Relaxed structures from a DFT study of Li on Zn's site at the intrinsic stacking fault on (111) in ZnSe (F-43m)

They can include metastable forms and reference structures, such as a clean host or a free molecule. Learned potentials proposed many of the starting structures, and made any amorphous part.

A guest at one site (LiSe96Zn95, charge -1), relaxed in r2SCAN:
192
Lattice="12.0207 -6.9402 0 0 13.8803 0 0 0 26.1967" pbc="T T T"
Se 6.01 -3.47 2.439
Se 10.019 -3.471 2.442
Se 0 0 2.441
Se 4.007 0 2.441
Se 8.014 0 2.439
Se 2.004 3.47 2.441
Se 6.009 3.469 2.442
Se 10.018 3.47 2.439
Se 0 6.94 2.439
Se 4.007 6.94 2.439
Se 8.014 6.94 2.439
Se 2.004 10.412 2.442
Zn 8.013 -4.626 3.263
Zn 2.004 -1.155 3.269
Zn 6.01 -1.157 3.265
Zn 10.017 -1.157 3.263
Zn 0.002 2.312 3.269
Zn 4.006 2.312 3.269
Zn 8.014 2.314 3.263
Zn 2.004 5.783 3.265
Zn 6.011 5.784 3.263
Zn 10.017 5.783 3.265
Zn 0 9.253 3.263
Zn 4.007 9.253 3.263
Se 8.013 -4.625 5.71
Se 2.004 -1.153 5.715
Se 6.009 -1.156 5.712
Se 10.015 -1.156 5.71
Se 0.003 2.312 5.715
Se 4.004 2.312 5.715
Se 8.015 2.315 5.71
Se 2.004 5.782 5.712
Se 6.013 5.784 5.71
Se 10.018 5.784 5.712
Se 0.001 9.251 5.71
Se 4.006 9.251 5.71
Zn 10.017 -5.781 6.539
Zn 8.012 -2.313 6.541
Zn 12.018 -2.315 6.539
Zn 6.011 1.16 6.539
Zn 10.017 1.157 6.538
Zn 4.01 4.625 6.539
Zn 8.016 4.628 6.541
Zn 2.004 8.095 6.541
Zn 6.01 8.097 6.538
Zn 0.003 11.565 6.539
Zn 4.005 11.565 6.539
Zn 2.004 1.157 6.569
Se 10.015 -5.781 8.979
Se 8.014 -2.313 8.986
Se 12.018 -2.312 8.979
Se 2.004 1.157 9.001
Se 6.013 1.159 8.979
Se 10.017 1.157 8.982
Se 4.01 4.628 8.979
Se 8.014 4.627 8.986
Se 2.004 8.096 8.986
Se 6.01 8.097 8.982
Se 0.001 11.564 8.979
Se 4.006 11.564 8.979
Zn 6.007 -3.469 9.814
Zn 10.02 -3.471 9.822
Zn 4.018 -0.006 9.847
Zn 8.011 0.003 9.814
Zn 2.003 3.483 9.847
Zn 6.008 3.469 9.822
Zn 10.021 3.471 9.814
Zn -0.001 6.936 9.814
Zn 4.008 6.936 9.814
Zn 8.017 6.943 9.814
Zn 12.009 6.934 9.847
Zn 2.004 10.413 9.822
Se 10.028 -3.476 12.273
Se 4.027 -0.011 12.257
Se 8.029 -0.005 12.267
Se 12.017 0.015 12.267
Se 2.004 3.493 12.258
Se 6 3.464 12.273
Se 10.006 3.46 12.267
Se 7.999 6.936 12.267
Se 12.001 6.929 12.258
Se 4.01 6.955 12.267
Se 2.004 10.423 12.273
Se 6.022 10.4 12.267
Zn 4.026 -2.281 13.067
Zn 8.025 -2.32 13.079
Zn 5.992 1.124 13.067
Li 2.004 1.156 13.09
Zn 10.017 1.157 13.09
Zn 0.038 4.627 13.067
Zn 3.969 4.627 13.067
Zn 8.002 4.62 13.079
Zn 12.002 4.659 13.067
Zn 2.003 8.11 13.079
Zn 6.01 8.097 13.09
Zn 10.036 8.064 13.067
Se 4.01 -2.305 15.544
Se 8.016 -2.315 15.546
Se 6.005 1.15 15.544
Se 0.009 4.625 15.544
Se 3.998 4.625 15.544
Se 8.012 4.626 15.546
Se 12.018 4.635 15.544
Se 2.003 8.099 15.546
Se 10.023 8.09 15.544
Se 2.004 1.157 15.576
Se 10.017 1.157 15.554
Se 6.01 8.097 15.554
Zn 10.027 -3.476 16.345
Zn 6.001 3.465 16.345
Zn 2.003 10.421 16.345
Zn 6.003 -3.464 16.355
Zn 0.034 0.02 16.369
Zn 3.973 0.02 16.369
Zn 8.005 0.003 16.355
Zn 2.004 3.431 16.369
Zn 10.025 3.477 16.355
Zn 0.002 6.931 16.355
Zn 4.005 6.931 16.355
Zn 8.023 6.943 16.355
Se 6.014 -3.47 18.82
Se 10.021 -3.472 18.814
Se 4.016 -0.005 18.838
Se 8.016 -0.003 18.82
Se 2.003 3.48 18.838
Se 6.007 3.468 18.814
Se 10.014 3.47 18.82
Se 0.002 6.943 18.82
Se 4.005 6.943 18.82
Se 8.012 6.937 18.82
Se 12.012 6.935 18.838
Se 2.003 10.415 18.814
Zn 8.018 -4.628 19.627
Zn 2.003 -1.152 19.633
Zn 6.014 -1.159 19.639
Zn 10.021 -1.16 19.627
Zn 0.004 2.311 19.633
Zn 4.003 2.311 19.633
Zn 8.009 2.312 19.627
Zn 2.003 5.788 19.639
Zn 6.007 5.78 19.627
Zn 10.013 5.781 19.639
Zn 0.001 9.258 19.627
Zn 4.006 9.258 19.627
Se 8.015 -4.628 22.09
Se 2.003 -1.158 22.097
Se 6.015 -1.159 22.1
Se 10.019 -1.158 22.09
Se -0.001 2.314 22.097
Se 4.008 2.314 22.097
Se 8.012 2.312 22.09
Se 2.003 5.788 22.1
Se 6.009 5.783 22.09
Se 10.013 5.781 22.1
Se 0 9.255 22.09
Se 4.007 9.255 22.09
Zn 10.017 -5.784 22.909
Zn 4.007 -2.313 22.909
Zn 8.018 -2.316 22.91
Zn 2.004 1.157 22.909
Zn 6.01 1.156 22.909
Zn 10.017 1.157 22.904
Zn 0.001 4.627 22.909
Zn 4.006 4.627 22.909
Zn 8.01 4.624 22.91
Zn 2.004 8.102 22.91
Zn 6.01 8.097 22.904
Zn 0 11.567 22.909
Se 10.017 -5.784 25.366
Se 4.007 -2.314 25.366
Se 8.016 -2.315 25.366
Se 2.003 1.157 25.367
Se 6.011 1.156 25.366
Se 10.017 1.157 25.362
Se 0 4.627 25.366
Se 4.007 4.627 25.366
Se 8.012 4.625 25.366
Se 2.004 8.099 25.366
Se 6.01 8.097 25.362
Se 0 11.567 25.366
Zn 6.011 -3.471 26.184
Zn 10.019 -3.471 26.187
Zn 0 0 26.186
Zn 4.007 0 26.186
Zn 8.015 0 26.184
Zn 2.004 3.47 26.186
Zn 6.009 3.469 26.187
Zn 10.017 3.47 26.184
Zn 0 6.941 26.184
Zn 4.007 6.941 26.184
Zn 8.013 6.94 26.184
Zn 2.004 10.412 26.187

A guest at one site (LiSe96Zn95, charge -1), relaxed in r2SCAN:
192
Lattice="12.0207 -6.9402 0 0 13.8803 0 0 0 26.1967" pbc="T T T"
Se 6.005 -3.467 2.438
Se 10.018 -3.472 2.44
Se 0 0 2.442
Se 4.005 0 2.44
Se 8.014 0 2.444
Se 2.003 3.468 2.44
Se 6.017 3.473 2.438
Se 10.019 3.472 2.44
Se 0 6.933 2.438
Se 4.007 6.94 2.444
Se 8.016 6.94 2.44
Se 2.002 10.412 2.44
Zn 8.009 -4.624 3.261
Zn 2.002 -1.156 3.28
Zn 6.007 -1.154 3.271
Zn 10.017 -1.161 3.271
Zn 0 2.311 3.28
Zn 4.013 2.316 3.262
Zn 8.018 2.315 3.271
Zn 2.004 5.779 3.271
Zn 6.014 5.786 3.271
Zn 10.019 5.784 3.28
Zn 0 9.247 3.261
Zn 4.003 9.255 3.271
Se 8.004 -4.621 5.7
Se 1.996 -1.152 5.717
Se 6.004 -1.153 5.716
Se 10.018 -1.165 5.716
Se 0 2.304 5.717
Se 4.017 2.319 5.7
Se 8.021 2.317 5.716
Se 2.004 5.776 5.716
Se 6.017 5.787 5.716
Se 10.026 5.788 5.717
Se 0 9.242 5.7
Se 4 9.257 5.716
Zn 3.993 -2.305 6.546
Zn 8.007 -2.315 6.537
Zn 6.013 1.164 6.537
Zn 10.023 1.151 6.537
Zn 0 4.61 6.546
Zn 4.015 4.625 6.537
Zn 8.029 4.635 6.546
Zn 1.999 8.091 6.537
Zn 6.008 8.104 6.537
Zn 10 -5.774 6.571
Zn 2.02 1.166 6.571
Zn 0 11.547 6.571
Se 10.004 -5.776 8.977
Se 3.996 -2.307 8.992
Se 8.003 -2.305 8.984
Se 10.016 1.142 8.985
Se 2.018 1.165 8.977
Se 6.024 1.162 8.985
Se 0 4.614 8.992
Se 4.019 4.635 8.985
Se 8.025 4.633 8.992
Se 2.005 8.082 8.985
Se 5.997 8.103 8.984
Se 0 11.551 8.977
Zn 5.998 -3.463 9.797
Zn 9.999 -3.505 9.782
Li 0 0 9.815
Zn 3.987 0.033 9.782
Zn 8.014 0 9.803
Zn 2.022 3.435 9.782
Zn 6.023 3.477 9.797
Zn 10.057 3.471 9.782
Zn 0 6.926 9.797
Zn 4.007 6.94 9.803
Zn 8.035 6.973 9.782
Zn 1.964 10.411 9.782
Se 6.009 -3.469 12.264
Se 10.015 -3.478 12.261
Se 0.001 0 12.296
Se 4.001 0.006 12.26
Se 8.014 0 12.268
Se 2.007 3.462 12.26
Se 6.012 3.471 12.264
Se 10.026 3.472 12.26
Se 0 6.938 12.264
Se 4.007 6.94 12.267
Se 8.02 6.946 12.26
Se 1.995 10.412 12.26
Zn 10.051 -5.803 13.092
Zn 3.998 -2.308 13.068
Zn 8.022 -2.319 13.076
Zn 1.971 1.138 13.092
Zn 6.002 1.153 13.076
Zn 10.019 1.166 13.076
Zn 0 4.616 13.068
Zn 4 4.621 13.076
Zn 8.023 4.632 13.067
Zn 2.003 8.106 13.076
Zn 6.02 8.093 13.076
Zn 0 11.605 13.092
Se 4.006 -2.313 15.543
Se 8.014 -2.313 15.547
Se 6.011 1.157 15.547
Se 10.018 1.156 15.547
Se 0 4.625 15.543
Se 4.008 4.627 15.547
Se 8.016 4.628 15.543
Se 2.004 8.096 15.547
Se 6.01 8.097 15.547
Se 10.011 -5.78 15.566
Se 2.01 1.16 15.567
Se 0 11.559 15.566
Zn 6.008 -3.469 16.357
Zn 10.018 -3.469 16.365
Zn 0 0 16.356
Zn 4.009 -0.001 16.365
Zn 8.014 0 16.358
Zn 2.004 3.472 16.365
Zn 6.014 3.472 16.357
Zn 10.016 3.469 16.365
Zn 0 6.937 16.357
Zn 4.007 6.94 16.358
Zn 8.013 6.939 16.365
Zn 2.005 10.409 16.365
Se 6.011 -3.471 18.819
Se 10.018 -3.467 18.826
Se 0 0 18.823
Se 4.01 -0.002 18.826
Se 8.014 0 18.82
Se 2.003 3.473 18.826
Se 6.01 3.469 18.819
Se 10.015 3.469 18.826
Se 0 6.941 18.819
Se 4.007 6.94 18.82
Se 8.012 6.938 18.826
Se 2.007 10.409 18.826
Zn 8.015 -4.627 19.636
Zn 2.003 -1.156 19.637
Zn 6.013 -1.158 19.638
Zn 10.018 -1.154 19.638
Zn 0 2.312 19.637
Zn 4.007 2.313 19.636
Zn 8.012 2.312 19.638
Zn 2.003 5.786 19.638
Zn 6.009 5.782 19.638
Zn 10.019 5.784 19.637
Zn 0 9.254 19.636
Zn 4.01 9.253 19.638
Se 8.014 -4.627 22.094
Se 2.004 -1.157 22.094
Se 6.012 -1.157 22.094
Se 10.018 -1.156 22.094
Se 0 2.313 22.094
Se 4.007 2.313 22.094
Se 8.013 2.313 22.094
Se 2.004 5.785 22.094
Se 6.01 5.783 22.094
Se 10.018 5.783 22.094
Se 0 9.253 22.094
Se 4.008 9.253 22.094
Zn 10.018 -5.784 22.914
Zn 4.007 -2.313 22.912
Zn 8.015 -2.314 22.915
Zn 2.004 1.156 22.914
Zn 6.01 1.156 22.915
Zn 10.017 1.157 22.915
Zn 0 4.627 22.912
Zn 4.006 4.626 22.915
Zn 8.014 4.627 22.912
Zn 2.004 8.098 22.915
Zn 6.011 8.096 22.915
Zn 0 11.567 22.914
Se 10.018 -5.784 25.366
Se 4.006 -2.313 25.363
Se 8.014 -2.313 25.367
Se 2.003 1.156 25.366
Se 6.011 1.156 25.367
Se 10.017 1.157 25.367
Se 0 4.625 25.363
Se 4.007 4.627 25.367
Se 8.015 4.627 25.363
Se 2.004 8.097 25.367
Se 6.011 8.097 25.367
Se 0 11.567 25.366
Zn 6.008 -3.469 26.188
Zn 10.018 -3.471 26.191
Zn 0 0 26.193
Zn 4.007 0 26.191
Zn 8.014 0 26.193
Zn 2.003 3.469 26.191
Zn 6.013 3.471 26.188
Zn 10.018 3.471 26.191
Zn 0 6.937 26.188
Zn 4.007 6.94 26.193
Zn 8.015 6.94 26.191
Zn 2.004 10.411 26.191

A guest at one site (LiSe96Zn95, charge -1), relaxed in r2SCAN:
192
Lattice="12.0207 -6.9402 0 0 13.8803 0 0 0 26.1967" pbc="T T T"
Se 6.013 -3.471 2.442
Se 10.018 -3.47 2.442
Se 0 0 2.442
Se 4.007 -0.001 2.442
Se 8.014 0 2.437
Se 2.004 3.47 2.442
Se 6.009 3.469 2.442
Se 10.017 3.47 2.442
Se 0 6.942 2.442
Se 4.007 6.94 2.437
Se 8.014 6.94 2.442
Se 2.004 10.41 2.442
Zn 8.016 -4.628 3.263
Zn 2.004 -1.157 3.262
Zn 6.012 -1.157 3.259
Zn 10.017 -1.156 3.259
Zn 0 2.313 3.262
Zn 4.006 2.312 3.263
Zn 8.014 2.313 3.259
Zn 2.004 5.784 3.259
Zn 6.01 5.783 3.259
Zn 10.018 5.783 3.262
Zn 0 9.255 3.263
Zn 4.008 9.253 3.259
Se 8.016 -4.628 5.714
Se 2.004 -1.157 5.714
Se 6.011 -1.156 5.711
Se 10.017 -1.157 5.711
Se 0 2.313 5.714
Se 4.006 2.312 5.714
Se 8.014 2.313 5.711
Se 2.004 5.783 5.711
Se 6.01 5.784 5.711
Se 10.018 5.783 5.714
Se 0 9.255 5.714
Se 4.007 9.253 5.711
Zn 10.019 -5.784 6.542
Zn 4.008 -2.314 6.535
Zn 8.014 -2.314 6.536
Zn 2.003 1.156 6.542
Zn 6.011 1.157 6.536
Zn 10.018 1.156 6.536
Zn 0.001 4.627 6.535
Zn 4.008 4.626 6.536
Zn 8.014 4.626 6.535
Zn 2.004 8.096 6.536
Zn 6.011 8.097 6.536
Zn 0.001 11.568 6.542
Se 10.02 -5.785 8.988
Se 4.008 -2.314 8.981
Se 8.013 -2.313 8.983
Se 2.002 1.155 8.988
Se 6.012 1.157 8.983
Se 10.018 1.155 8.983
Se 0.001 4.627 8.981
Se 4.009 4.627 8.983
Se 8.014 4.626 8.981
Se 2.004 8.096 8.983
Se 6.01 8.098 8.983
Se 0.001 11.57 8.988
Zn 6.01 -3.47 9.818
Zn 10.018 -3.47 9.816
Zn 0.001 0 9.845
Zn 4.008 -0.001 9.816
Zn 8.014 0 9.815
Zn 2.004 3.47 9.816
Zn 6.012 3.471 9.818
Zn 10.017 3.47 9.816
Zn 0.001 6.939 9.818
Zn 4.008 6.94 9.815
Zn 8.014 6.94 9.816
Zn 2.004 10.41 9.816
Se 6.012 -3.471 12.268
Se 10.019 -3.467 12.261
Se 0.001 0 12.283
Se 4.01 -0.002 12.261
Se 8.014 0 12.265
Se 2.003 3.473 12.261
Se 6.01 3.47 12.268
Se 10.014 3.469 12.261
Se 0.001 6.941 12.268
Se 4.007 6.94 12.265
Se 8.012 6.938 12.261
Se 2.007 10.409 12.261
Zn 10.007 -5.777 13.132
Zn 4.006 -2.313 13.106
Zn 8.018 -2.315 13.1
Zn 2.015 1.163 13.132
Zn 6.008 1.154 13.099
Zn 10.017 1.16 13.099
Zn 0 4.625 13.105
Zn 4.004 4.626 13.099
Zn 8.016 4.628 13.106
Zn 2.005 8.101 13.099
Zn 6.014 8.094 13.1
Zn 0.001 11.553 13.132
Se 9.999 -5.773 15.542
Se 2.023 1.168 15.542
Se 0 11.545 15.542
Se 3.997 -2.308 15.555
Se 8.003 -2.304 15.551
Se 10.015 1.142 15.551
Se 6.025 1.161 15.551
Se 0 4.615 15.555
Se 4.018 4.636 15.551
Se 8.024 4.632 15.555
Se 2.007 8.082 15.551
Se 5.997 8.101 15.551
Zn 10 -3.503 16.345
Zn 3.988 0.031 16.345
Zn 2.022 3.438 16.345
Zn 10.055 3.471 16.345
Zn 8.034 6.971 16.345
Zn 1.967 10.411 16.346
Zn 5.999 -3.463 16.358
Li 0.001 0 16.362
Zn 8.014 0 16.368
Zn 6.023 3.477 16.358
Zn 0.001 6.927 16.358
Zn 4.007 6.94 16.368
Se 6.013 -3.471 18.82
Se 10.025 -3.473 18.817
Se 0 0 18.841
Se 4.001 -0.005 18.817
Se 8.014 0 18.826
Se 1.996 3.467 18.817
Se 6.009 3.469 18.82
Se 10.016 3.478 18.817
Se 0 6.942 18.82
Se 4.007 6.94 18.826
Se 8.02 6.935 18.817
Se 2.005 10.418 18.817
Zn 8.024 -4.633 19.619
Zn 6.001 -1.154 19.625
Zn 10.02 -1.166 19.625
Zn 1.968 -1.136 19.637
Zn 0 2.272 19.637
Zn 3.997 2.307 19.619
Zn 8.021 2.32 19.625
Zn 2.002 5.774 19.625
Zn 6.02 5.786 19.625
Zn 10.053 5.804 19.637
Zn 0 9.265 19.619
Zn 4 9.26 19.625
Se 8.017 -4.629 22.088
Se 2.012 -1.162 22.107
Se 6.012 -1.159 22.091
Se 10.019 -1.154 22.091
Se 0 2.323 22.107
Se 4.004 2.311 22.088
Se 8.011 2.313 22.091
Se 2.002 5.786 22.091
Se 6.009 5.781 22.091
Se 10.009 5.778 22.107
Se 0 9.257 22.088
Se 4.01 9.253 22.091
Zn 10.022 -5.786 22.904
Zn 4.011 -2.315 22.91
Zn 8.017 -2.316 22.899
Zn 1.999 1.154 22.904
Zn 6.007 1.155 22.899
Zn 10.018 1.16 22.899
Zn 0 4.63 22.91
Zn 4.004 4.624 22.899
Zn 8.011 4.625 22.91
Zn 2.003 8.1 22.899
Zn 6.014 8.095 22.899
Zn 0 11.572 22.904
Se 10.017 -5.783 25.368
Se 4.011 -2.316 25.371
Se 8.016 -2.314 25.363
Se 2.004 1.157 25.368
Se 6.009 1.156 25.362
Se 10.017 1.158 25.363
Se 0 4.631 25.371
Se 4.006 4.626 25.363
Se 8.01 4.624 25.371
Se 2.004 8.098 25.363
Se 6.012 8.096 25.363
Se 0 11.566 25.368
Zn 6.015 -3.472 26.182
Zn 10.018 -3.47 26.181
Zn 0 0 26.181
Zn 4.007 -0.001 26.181
Zn 8.014 0 26.176
Zn 2.003 3.47 26.181
Zn 6.007 3.468 26.182
Zn 10.017 3.47 26.181
Zn 0 6.944 26.182
Zn 4.007 6.94 26.176
Zn 8.014 6.939 26.181
Zn 2.004 10.411 26.181

A guest at one site (LiSe96Zn95, charge -1), relaxed in r2SCAN:
192
Lattice="12.0207 -6.9402 0 0 13.8803 0 0 0 26.1967" pbc="T T T"
Se 6.014 -3.47 2.438
Se 10.021 -3.472 2.435
Se 8.016 -0.002 2.438
Se 6.008 3.468 2.435
Se 10.015 3.47 2.438
Se 0.002 6.943 2.437
Se 4.006 6.943 2.438
Se 8.013 6.938 2.438
Se 2.004 10.414 2.435
Se 4.016 -0.005 2.455
Se 2.004 3.48 2.455
Se 12.012 6.935 2.455
Zn 8.018 -4.628 3.246
Zn 10.021 -1.159 3.246
Zn 8.011 2.312 3.246
Zn 6.008 5.781 3.246
Zn 0.001 9.257 3.246
Zn 4.007 9.257 3.246
Zn 2.004 -1.152 3.251
Zn 6.015 -1.159 3.257
Zn 0.005 2.311 3.251
Zn 4.003 2.311 3.251
Zn 2.004 5.788 3.257
Zn 10.014 5.781 3.257
Se 8.015 -4.628 5.709
Se 2.004 -1.158 5.715
Se 6.015 -1.159 5.718
Se 10.019 -1.157 5.709
Se 0 2.314 5.715
Se 4.008 2.314 5.715
Se 8.013 2.313 5.709
Se 2.004 5.788 5.718
Se 6.009 5.783 5.709
Se 10.014 5.781 5.718
Se 0 9.255 5.709
Se 4.008 9.255 5.709
Zn 10.018 -5.784 6.527
Zn 4.008 -2.313 6.527
Zn 8.018 -2.316 6.528
Zn 2.004 1.157 6.527
Zn 6.011 1.156 6.527
Zn 10.018 1.157 6.523
Zn 0.001 4.627 6.527
Zn 4.007 4.627 6.527
Zn 8.01 4.625 6.528
Zn 2.004 8.101 6.528
Zn 6.011 8.097 6.523
Zn 0 11.567 6.527
Se 10.017 -5.783 8.984
Se 4.008 -2.314 8.984
Se 8.016 -2.314 8.985
Se 2.004 1.157 8.984
Se 6.011 1.157 8.984
Se 10.018 1.157 8.98
Se 0 4.627 8.984
Se 4.007 4.627 8.984
Se 8.013 4.626 8.985
Se 2.004 8.099 8.985
Se 6.011 8.097 8.98
Se 0 11.567 8.984
Zn 6.011 -3.471 9.807
Zn 10.019 -3.471 9.81
Zn 0.001 0 9.809
Zn 4.007 0 9.809
Zn 8.015 0 9.807
Zn 2.004 3.47 9.809
Zn 6.01 3.47 9.81
Zn 10.017 3.469 9.807
Zn 0 6.941 9.807
Zn 4.008 6.941 9.807
Zn 8.014 6.94 9.807
Zn 2.004 10.411 9.81
Se 6.01 -3.471 12.265
Se 10.017 -3.47 12.267
Se 0.001 0 12.266
Se 4.007 0 12.266
Se 8.015 0.001 12.265
Se 2.004 3.47 12.265
Se 6.011 3.47 12.267
Se 10.018 3.469 12.265
Se -0.001 6.94 12.265
Se 4.009 6.94 12.265
Se 8.014 6.941 12.265
Se 2.004 10.41 12.267
Zn 10.018 -5.784 13.098
Zn 4.008 -2.313 13.098
Zn 8.012 -2.312 13.095
Zn 2.004 1.157 13.101
Zn 6.01 1.156 13.098
Zn 10.018 1.157 13.1
Zn 0.001 4.627 13.098
Zn 4.007 4.627 13.098
Zn 8.016 4.628 13.095
Zn 2.004 8.094 13.095
Zn 6.011 8.097 13.1
Zn 0 11.567 13.098
Se 10.02 -5.783 15.549
Se 4.006 -2.312 15.549
Se 8.008 -2.31 15.546
Se 6.009 1.157 15.549
Se 0.001 4.625 15.549
Se 4.007 4.625 15.549
Se 8.02 4.63 15.546
Se 2.004 8.09 15.546
Se 0.002 11.568 15.549
Se 2.004 1.157 15.551
Se 10.018 1.157 15.552
Se 6.011 8.097 15.552
Zn 6.007 -3.468 16.381
Zn 10.012 -3.467 16.372
Zn 0.002 0.001 16.391
Zn 4.006 0.001 16.39
Zn 8.011 0.002 16.381
Zn 2.004 3.468 16.39
Zn 6.016 3.473 16.372
Zn 10.021 3.472 16.381
Zn 0 6.936 16.381
Zn 4.008 6.936 16.381
Zn 8.018 6.943 16.381
Zn 2.004 10.404 16.372
Se 6.004 -3.467 18.825
Se 10.008 -3.464 18.81
Se 0.009 0.005 18.827
Se 3.999 0.005 18.827
Se 8.008 0.004 18.825
Se 2.004 3.46 18.827
Se 6.021 3.476 18.81
Se 10.024 3.473 18.825
Se 0 6.933 18.825
Se 4.008 6.933 18.825
Se 8.02 6.944 18.825
Se 2.004 10.399 18.81
Zn 8.012 -4.62 19.647
Zn 10.01 -1.158 19.648
Zn 8.017 2.321 19.648
Zn 6.018 5.782 19.648
Zn 0.005 9.248 19.648
Zn 4.002 9.248 19.648
Zn 12.004 -4.617 19.681
Zn 5.997 -1.149 19.655
Zn 4.024 2.323 19.681
Zn 2.004 5.767 19.655
Zn 10.032 5.792 19.655
Zn 2.004 12.704 19.681
Se 12.007 -4.619 22.088
Se 6 -1.151 22.101
Se 10.007 -1.148 22.095
Se 4.021 2.321 22.087
Se 8.027 2.319 22.095
Se 12.019 2.3 22.095
Se 2.004 5.772 22.101
Se 6.022 5.792 22.095
Se 10.028 5.79 22.101
Se 4.009 9.24 22.095
Se 8.001 9.259 22.095
Se 2.004 12.708 22.087
Zn 10.038 -5.751 22.887
Zn 8.002 -2.306 22.902
Zn 12.004 -2.348 22.887
Li 2.004 1.157 22.915
Zn 5.99 1.188 22.887
Zn 10.018 1.157 22.908
Zn 4.025 4.593 22.887
Zn 8.027 4.634 22.902
Zn 2.004 8.083 22.902
Zn 6.011 8.097 22.908
Zn 0.038 11.569 22.887
Zn 3.969 11.569 22.887
Se 4.009 -2.306 25.36
Se 8.016 -2.315 25.364
Se 2.004 1.157 25.39
Se 6.005 1.152 25.36
Se 10.018 1.157 25.368
Se 0.008 4.624 25.359
Se 4 4.624 25.36
Se 8.012 4.626 25.364
Se 2.004 8.099 25.364
Se 6.011 8.097 25.368
Se 10.024 8.092 25.36
Se -0.001 11.574 25.36
Zn 6.004 -3.464 26.168
Zn 10.028 -3.476 26.163
Zn 0.035 0.02 26.182
Zn 3.973 0.02 26.182
Zn 8.005 0.003 26.168
Zn 2.004 3.431 26.182
Zn 6.001 3.464 26.163
Zn 10.025 3.476 26.168
Zn 0.002 6.93 26.168
Zn 4.006 6.93 26.168
Zn 8.024 6.943 26.168
Zn 2.004 10.422 26.163
